Relaxed structures from a DFT study of one Ru atom on free-standing graphene with a single C vacancy whose 3 rim atoms are replaced by N

They can include metastable forms and reference structures, such as a clean host or a free molecule. Learned potentials proposed many of the starting structures, and made any amorphous part.

A slab (C68N3Ru, net moment 2 μB), relaxed in r2SCAN+rVV10:
72
Lattice="14.7285 0 0 -7.3642 12.7552 0 0 0 14" pbc="T T F"
C -1.229 7.794 6.148
C -0.002 8.504 6.143
C -0.001 9.922 6.148
C 7.362 0.004 6.208
C 7.363 1.419 6.243
C -2.458 5.67 6.21
C -0.001 5.676 6.21
C 2.455 5.671 6.217
C 4.91 5.668 6.249
C 9.817 5.669 6.243
C -1.231 6.38 6.18
C 1.229 6.379 6.186
C 3.683 6.377 6.219
C 11.042 6.377 6.207
C -3.684 7.794 6.197
C 1.227 7.794 6.158
C 3.68 7.793 6.218
C -2.456 8.501 6.166
C 2.453 8.501 6.186
C -2.449 9.917 6.189
C 2.448 9.918 6.212
C -1.227 10.631 6.167
C 1.223 10.631 6.181
C -1.228 12.048 6.198
C 1.224 12.048 6.211
C 4.913 0.002 6.264
C 9.811 0.003 6.284
C 4.9 1.417 6.306
C 9.825 1.417 6.318
C 6.13 2.127 6.267
C 8.595 2.127 6.273
C 3.677 3.536 6.314
C 6.135 3.543 6.274
C 8.591 3.543 6.275
C 11.049 3.537 6.318
C 4.906 4.248 6.272
C 9.819 4.248 6.272
C -0.001 4.269 6.308
C 2.458 4.256 6.282
C 7.362 4.252 6.268
C 12.267 4.256 6.282
C 7.362 5.67 6.274
C 6.138 6.382 6.272
C 8.586 6.382 6.267
C 6.14 7.802 6.315
C 8.586 7.802 6.307
C 4.907 8.498 6.283
C 9.818 8.498 6.264
C -4.894 9.91 6.334
C -3.67 10.622 6.284
C 3.666 10.621 6.309
C -3.666 12.038 6.334
C 3.66 2.115 6.386
C 11.066 2.114 6.394
C -1.231 3.563 6.358
C 1.228 3.565 6.352
C 7.362 8.528 6.387
C 4.891 9.908 6.354
C 3.663 12.039 6.36
C 2.426 1.403 6.535
C 12.299 1.402 6.543
C 1.208 2.166 6.548
C 7.362 9.952 6.536
C -6.092 10.626 6.547
C 6.092 10.625 6.549
C -4.885 12.717 6.547
C -1.21 2.168 6.557
C 4.881 12.718 6.558
N 0.001 1.578 6.783
N -5.992 11.962 6.796
N 5.997 11.965 6.784
Ru 0 0 7.857
